Relaxed structures: W(110) on TaC(001) (rock salt structure)

The metal film is strained to fit the substrate, and the learned potential PET-MAD placed it. DFT then relaxed the substrate's upper half and the film's two nearest planes, with the rest of the film rigid.

The substrate's slab alone (20 C and 20 Ta atoms), relaxed in r2SCAN+rVV10:
40
Lattice="3.1496 3.1496 0 -6.2993 9.4489 0 0 0 26.8311" pbc="T T F"
C 1.574 1.574 5.5
C -1.576 4.723 5.5
C 1.574 4.723 5.5
C -4.726 7.873 5.5
C -1.576 7.873 5.5
Ta -0.001 3.149 5.703
Ta 3.149 3.149 5.703
Ta -3.15 6.298 5.703
Ta -0.001 6.298 5.703
Ta -3.15 9.448 5.703
C 0 0 7.799
Ta 1.575 1.575 7.799
C 0 3.15 7.799
Ta -1.575 4.724 7.799
Ta 1.575 4.724 7.799
C -3.15 6.299 7.799
C 0 6.299 7.799
Ta -4.724 7.874 7.799
Ta -1.575 7.874 7.799
C -3.15 9.449 7.799
Ta 0 3.147 9.947
Ta -3.15 6.297 9.947
Ta 0 6.297 9.947
Ta -3.15 9.446 9.947
Ta -3.15 12.596 9.947
C -1.575 4.722 10.06
C 1.575 4.722 10.06
C -4.725 7.872 10.06
C -1.575 7.872 10.06
C -4.725 11.021 10.06
Ta -1.575 4.722 12.111
Ta 1.575 4.722 12.111
Ta -4.725 7.872 12.111
Ta -1.575 7.872 12.111
Ta -4.725 11.021 12.111
C 0 3.147 12.299
C -3.15 6.297 12.299
C 0 6.297 12.299
C -3.15 9.446 12.299
C -3.15 12.596 12.299

The strained film alone (28 W atoms), relaxed in r2SCAN+rVV10:
28
Lattice="3.1496 3.1496 0 -6.2993 9.4489 0 0 0 26.8311" pbc="T T F"
W 0.975 1.024 14.522
W -1.275 3.274 14.522
W 1.425 3.724 14.522
W -3.525 5.523 14.522
W -0.825 5.973 14.522
W -3.075 8.223 14.522
W -2.625 10.923 14.522
W -0.147 2.146 16.68
W 2.552 2.596 16.68
W -2.397 4.396 16.68
W 0.303 4.845 16.68
W -1.947 7.095 16.68
W -4.197 9.345 16.68
W -1.497 9.795 16.68
W 0.978 1.021 18.927
W -1.272 3.27 18.927
W 1.427 3.72 18.927
W -3.522 5.52 18.927
W -0.822 5.97 18.927
W -3.072 8.22 18.927
W -2.622 10.92 18.927
W -0.147 2.146 21.162
W 2.552 2.595 21.162
W -2.397 4.395 21.162
W 0.303 4.845 21.162
W -1.947 7.095 21.162
W -4.197 9.345 21.162
W -1.497 9.795 21.162
